Relaxed structures from a DFT study of these cases:
- bulk polar (Pca21) Hf0.5Zr0.5O2; ordered alloy, stress-free
- bulk bcc W; stress-free
- a shorted capacitor of polar (Pca21) Hf0.5Zr0.5O2 (001) between W(110) electrodes; 8 cation planes thick, ordered alloy, bcc W strained to fit the film, abrupt single-domain model

They can include metastable forms, forms that only their symmetry keeps from distorting, and reference structures, such as a clean host or a free molecule. Many lattices were held, and may come from another functional. Learned potentials proposed many of the starting structures, and made any amorphous part.

A periodic stack of film and electrode (24 Hf, 93 O, 55 W and 24 Zr atoms), relaxed in r2SCAN+rVV10 with its third lattice vector free:
196
Lattice="5.2453 0 0 0.0046 15.1053 0 1.2761 -7.268 31.5878" pbc="T T T"
Hf 5.12 10.02 0.046
O 0.791 6.598 0.601
O 3.407 10.999 0.631
O 3.395 0.941 0.655
O 0.779 1.542 0.757
O 3.479 5.983 0.788
O 0.839 11.606 0.804
O 1.423 8.972 1.084
O 4.025 13.607 1.122
O 1.387 14.087 1.141
O 4.021 3.527 1.17
O 1.378 4.027 1.169
O 4.055 8.614 1.181
Zr 2.776 -0.048 2.425
Hf 0.17 7.589 2.419
Zr 2.763 10.016 2.434
Hf 0.174 2.606 2.457
Zr 2.799 4.914 2.486
Hf 0.168 12.705 2.453
O 4.55 0.934 3.192
O 1.928 1.631 3.198
O 4.557 5.963 3.242
O 1.921 6.635 3.154
O 4.533 11.005 3.163
O 1.91 11.685 3.205
O 3.867 3.583 3.737
O 1.216 3.973 3.735
O 3.824 8.638 3.693
O 1.179 8.985 3.662
O 3.843 13.675 3.688
O 1.209 14.054 3.699
Hf 5.075 -0.084 4.974
Zr 2.458 2.596 5.011
Hf 5.087 4.94 5.013
Zr 2.466 7.628 4.969
Hf 5.073 9.979 4.954
Zr 2.463 12.672 4.984
O 3.324 0.892 5.689
O 0.693 1.602 5.726
O 3.331 5.934 5.712
O 0.714 6.622 5.736
O 3.33 10.956 5.676
O 0.688 11.667 5.69
O 1.388 -1.064 6.23
O 4.046 8.606 6.24
O 1.4 9.001 6.228
O 4.039 13.648 6.231
O 4.036 3.581 6.275
O 1.395 3.971 6.275
Zr 2.781 -0.082 7.508
Hf 5.418 2.614 7.528
Zr 2.794 4.965 7.539
Hf 5.424 7.651 7.515
Zr 2.801 9.985 7.506
Hf 5.412 12.668 7.492
O 4.554 0.92 8.218
O 1.927 1.636 8.226
O 4.563 10.97 8.218
O 1.94 11.705 8.165
O 4.558 5.967 8.271
O 1.92 6.658 8.26
O 1.208 -1.06 8.747
O 3.851 -1.453 8.753
O 3.86 3.596 8.806
O 1.217 3.982 8.812
O 3.863 8.609 8.787
O 1.219 9.012 8.794
Hf 5.079 -0.093 10.006
Zr 2.454 12.649 10.016
Zr 2.455 2.612 10.062
Hf 5.088 4.953 10.066
Zr 2.462 7.656 10.075
Hf 5.064 9.97 10.051
O 3.315 0.886 10.69
O 3.285 10.918 10.688
O 0.654 11.7 10.672
O 0.681 1.604 10.779
O 3.344 5.946 10.798
O 0.721 6.619 10.846
O 4.021 -1.455 11.266
O 1.367 -1.064 11.253
O 4.046 3.591 11.339
O 4.028 8.594 11.343
O 1.398 3.979 11.353
O 1.384 9.012 11.351
Hf 5.399 -2.442 12.515
Zr 2.762 -0.087 12.494
Hf 5.431 2.612 12.593
Zr 2.807 4.977 12.601
Hf 5.438 7.669 12.614
Zr 2.807 10.021 12.607
O 4.627 10.904 13.135
O 1.972 11.793 13.077
O 1.96 1.655 13.226
O 4.495 0.937 13.277
O 4.558 5.989 13.434
O 1.94 6.668 13.388
O 3.819 -1.447 13.776
O 1.194 -1.018 13.772
O 3.908 3.588 13.866
O 1.275 4.011 13.903
O 3.915 8.591 13.89
O 1.247 9.035 13.914
Hf 5.021 -0.143 15.014
Zr 2.359 -2.407 15.051
Zr 2.406 2.575 15.115
Hf 5.066 4.885 15.145
Hf 5.016 10.035 15.121
Zr 2.475 7.755 15.173
O 3.134 10.874 15.398
O 5.776 -3.276 15.474
O 0.711 1.558 15.573
O 1.158 6.318 16.058
O 3.569 1.127 16.186
O 3.803 6.262 16.174
O 3.881 -1.443 16.274
O 1.227 -0.93 16.312
O 3.778 3.731 16.334
O 1.16 3.757 16.467
O 3.883 8.746 16.455
O 1.201 8.933 16.452
Hf 5.016 2.371 17.382
Hf 5.189 7.423 17.398
Hf 5.336 -2.322 17.508
Zr 2.457 5.084 17.487
Zr 2.679 10.193 17.534
Zr 2.76 -0.25 17.646
O 2.044 -2.951 17.707
O 4.618 10.916 17.766
O 1.381 1.343 18.26
W 5.743 5.499 19.848
W 4.709 -4.16 19.888
W 1.931 -2.712 19.856
W 1.048 2.756 19.934
W 2.819 6.904 19.879
W 4.249 -1.303 19.983
W 1.331 0.019 20.006
W 3.829 1.431 20.039
W 3.432 4.109 19.976
W 5.177 8.227 20.084
W 2.337 9.578 20.126
W 3.317 -3.401 22.133
W 5.704 -2.058 22.126
W 1.889 4.829 22.124
W 0.919 -4.76 22.167
W 2.826 -0.677 22.167
W 5.227 0.721 22.169
W 2.353 2.082 22.162
W 4.758 3.478 22.157
W 4.275 6.175 22.167
W 1.409 7.524 22.168
W 3.8 8.937 22.189
W 4.737 -4.095 24.345
W 1.884 -2.717 24.346
W 2.353 -5.481 24.362
W 4.268 -1.353 24.366
W 1.404 0.005 24.371
W 3.803 1.388 24.373
W 6.189 2.771 24.367
W 3.315 4.13 24.371
W 5.702 5.504 24.379
W 2.847 6.864 24.358
W 5.233 8.247 24.371
W 6.183 -4.791 26.541
W 3.31 -3.429 26.539
W 5.684 -2.039 26.58
W 2.837 -0.664 26.592
W 5.22 0.677 26.612
W 2.356 2.044 26.567
W 4.738 3.43 26.577
W 1.895 4.849 26.608
W 4.27 6.191 26.6
W 1.397 7.56 26.615
W 3.773 8.919 26.558
W 4.703 -4.208 28.634
W 1.95 -2.697 28.64
W 3.409 4.085 28.642
W 6.244 2.779 28.701
W 5.179 8.331 28.701
W 2.271 -5.493 28.814
W 4.284 -1.448 28.834
W 1.321 -0.128 28.844
W 3.75 1.246 28.803
W 2.818 6.974 28.81
W 5.705 5.404 28.862
O 2.654 2.719 30.063
O 5.49 1.453 30.167
O 4.642 6.941 30.178
O 1.966 -3.923 30.335
O 4.577 -3.027 30.358
O 1.856 6.107 30.427
Zr 3.692 -4.665 31.496
Hf 6.326 -2.358 31.492
Zr 3.714 5.391 31.482
Hf 6.354 7.782 31.53
Zr 3.832 0.26 31.558

A periodic stack of film and electrode (24 Hf, 93 O, 55 W and 24 Zr atoms), relaxed in r2SCAN+rVV10 with its third lattice vector free:
196
Lattice="5.2453 0 0 0.0046 15.1053 0 0.9314 0.5035 31.6565" pbc="T T T"
Zr 2.438 2.553 0.016
Hf 5.054 5.089 0.019
O 0.692 1.62 0.599
O 3.366 6.013 0.687
O 0.764 6.686 0.729
O 3.385 11.042 0.664
O 3.399 0.957 0.753
O 0.751 11.659 0.779
O 3.994 3.601 1.074
O 1.347 4.04 1.072
O 1.374 9.096 1.1
O 4.038 8.632 1.161
O 3.996 13.625 1.202
O 1.343 14.145 1.191
Hf 0.111 2.63 2.418
Zr 2.738 5.012 2.451
Hf 0.142 7.7 2.484
Zr 2.773 10.067 2.457
Hf 0.155 12.725 2.505
Zr 2.776 15.051 2.511
O 1.886 1.684 3.099
O 4.537 0.963 3.201
O 4.52 6.002 3.161
O 1.898 6.707 3.169
O 4.533 11.03 3.193
O 1.922 11.757 3.186
O 3.813 3.629 3.655
O 1.158 4.014 3.656
O 3.828 8.67 3.709
O 1.192 9.072 3.697
O 3.853 13.69 3.745
O 1.204 14.101 3.743
Zr 2.424 2.637 4.969
Hf 5.05 4.99 4.97
Zr 2.433 7.684 5.007
Hf 5.051 10.022 5.004
Zr 2.438 12.71 5.036
Hf 5.057 15.053 5.02
O 3.273 0.916 5.646
O 3.29 5.956 5.645
O 0.663 1.661 5.672
O 0.656 6.692 5.677
O 3.295 10.986 5.681
O 0.657 11.729 5.694
O 4.002 3.608 6.212
O 1.36 4.025 6.21
O 1.357 9.059 6.25
O 4.003 8.642 6.254
O 4.002 13.683 6.27
O 1.355 14.092 6.266
Hf 5.391 2.662 7.501
Zr 2.766 5 7.51
Hf 5.398 7.691 7.527
Zr 2.775 10.026 7.544
Hf 5.393 12.721 7.539
Zr 2.769 15.068 7.538
O 4.547 0.944 8.183
O 1.914 1.699 8.159
O 4.545 5.976 8.186
O 1.921 6.729 8.17
O 4.548 11.005 8.212
O 1.924 11.763 8.174
O 3.844 3.619 8.754
O 1.197 4.036 8.754
O 3.853 8.643 8.79
O 1.206 9.065 8.794
O 3.848 13.687 8.785
O 1.205 14.1 8.784
Zr 2.429 2.649 10.034
Hf 5.05 4.991 10.033
Hf 5.052 15.051 10.042
Zr 2.427 7.684 10.071
Hf 5.048 10.008 10.066
Zr 2.431 12.706 10.061
O 3.269 0.907 10.673
O 0.643 1.676 10.688
O 3.272 5.939 10.673
O 0.644 6.712 10.712
O 3.271 10.964 10.692
O 0.639 11.744 10.696
O 3.989 3.612 11.29
O 1.35 4.031 11.284
O 3.989 8.632 11.33
O 1.343 9.067 11.341
O 3.994 13.677 11.304
O 1.345 14.097 11.304
Hf 5.39 2.656 12.535
Zr 2.768 5.004 12.567
Hf 5.406 7.693 12.592
Zr 2.785 10.032 12.605
Hf 5.394 12.71 12.562
Zr 2.774 15.054 12.565
O 1.952 11.802 13.148
O 4.557 0.923 13.19
O 1.918 1.701 13.162
O 4.582 5.931 13.178
O 1.953 6.763 13.18
O 4.591 10.956 13.189
O 3.86 3.589 13.833
O 1.213 4.027 13.808
O 3.854 13.662 13.825
O 1.205 14.11 13.832
O 3.883 8.619 13.869
O 1.236 9.083 13.907
Hf 5.035 4.951 15.047
Zr 2.413 2.591 15.055
Zr 2.424 7.699 15.127
Hf 5.035 10.019 15.117
Zr 2.387 12.751 15.083
Hf 5.019 15.052 15.067
O 3.208 0.839 15.614
O 3.281 5.927 15.605
O 0.628 6.724 15.635
O 3.226 10.968 15.563
O 0.62 11.775 15.607
O 0.6 1.664 15.717
O 1.317 3.932 16.335
O 3.915 3.642 16.414
O 3.914 8.719 16.416
O 3.954 13.643 16.376
O 1.244 14.16 16.402
O 1.274 9.005 16.555
Hf 5.239 7.558 17.533
Hf 5.344 2.681 17.556
Zr 2.667 4.989 17.573
Zr 2.729 10.19 17.552
Hf 5.394 12.74 17.568
Zr 2.807 14.884 17.65
O 4.72 10.859 17.92
O 2.102 12.118 17.873
O 0.729 5.722 17.998
O 3.316 6.866 18.034
O 4.085 1.239 18.073
O 1.452 1.311 18.464
W 0.697 5.42 20.004
W 4.876 10.845 19.984
W 2.11 12.344 19.976
W 4.039 1.346 20.127
W 1.294 2.717 20.133
W 3.171 6.86 20.053
W 1.513 15.047 20.148
W 3.624 4.07 20.177
W 4.431 13.681 20.152
W 5.486 8.205 20.318
W 2.563 9.543 20.303
W 5.445 0.651 22.31
W 2.592 2.011 22.324
W 5.001 3.402 22.317
W 2.126 4.774 22.313
W 3.54 11.621 22.307
W 0.677 12.961 22.278
W 3.044 14.358 22.293
W 4.509 6.12 22.353
W 1.639 7.452 22.375
W 4.014 8.869 22.379
W 1.156 10.285 22.351
W 4.015 1.328 24.516
W 1.16 2.702 24.525
W 3.549 4.074 24.534
W 2.582 9.547 24.549
W 4.965 10.928 24.538
W 2.116 12.311 24.508
W 4.501 13.68 24.49
W 1.634 15.055 24.49
W 5.928 5.434 24.559
W 3.072 6.808 24.568
W 5.455 8.189 24.574
W 5.447 0.654 26.714
W 2.596 2.026 26.725
W 2.119 4.73 26.748
W 3.521 11.595 26.714
W 5.94 12.994 26.688
W 3.077 14.36 26.691
W 4.981 3.367 26.756
W 4.495 6.126 26.761
W 1.631 7.501 26.802
W 4.014 8.855 26.793
W 1.152 10.242 26.781
W 4.951 11.01 28.847
W 4.449 13.609 28.776
W 1.697 15.128 28.769
W 4.056 1.296 28.946
W 3.544 3.987 28.942
W 5.899 5.435 28.906
W 3.04 6.728 28.93
W 1.162 2.642 28.982
W 5.419 8.159 29.033
W 2.554 9.565 29.003
W 2.029 12.324 28.95
O 4.399 9.631 30.312
O 1.633 13.923 30.432
O 4.247 14.815 30.457
Zr 3.381 8.175 31.625
Hf 6.013 10.566 31.642
Zr 3.342 13.215 31.637
Hf 5.951 15.514 31.615
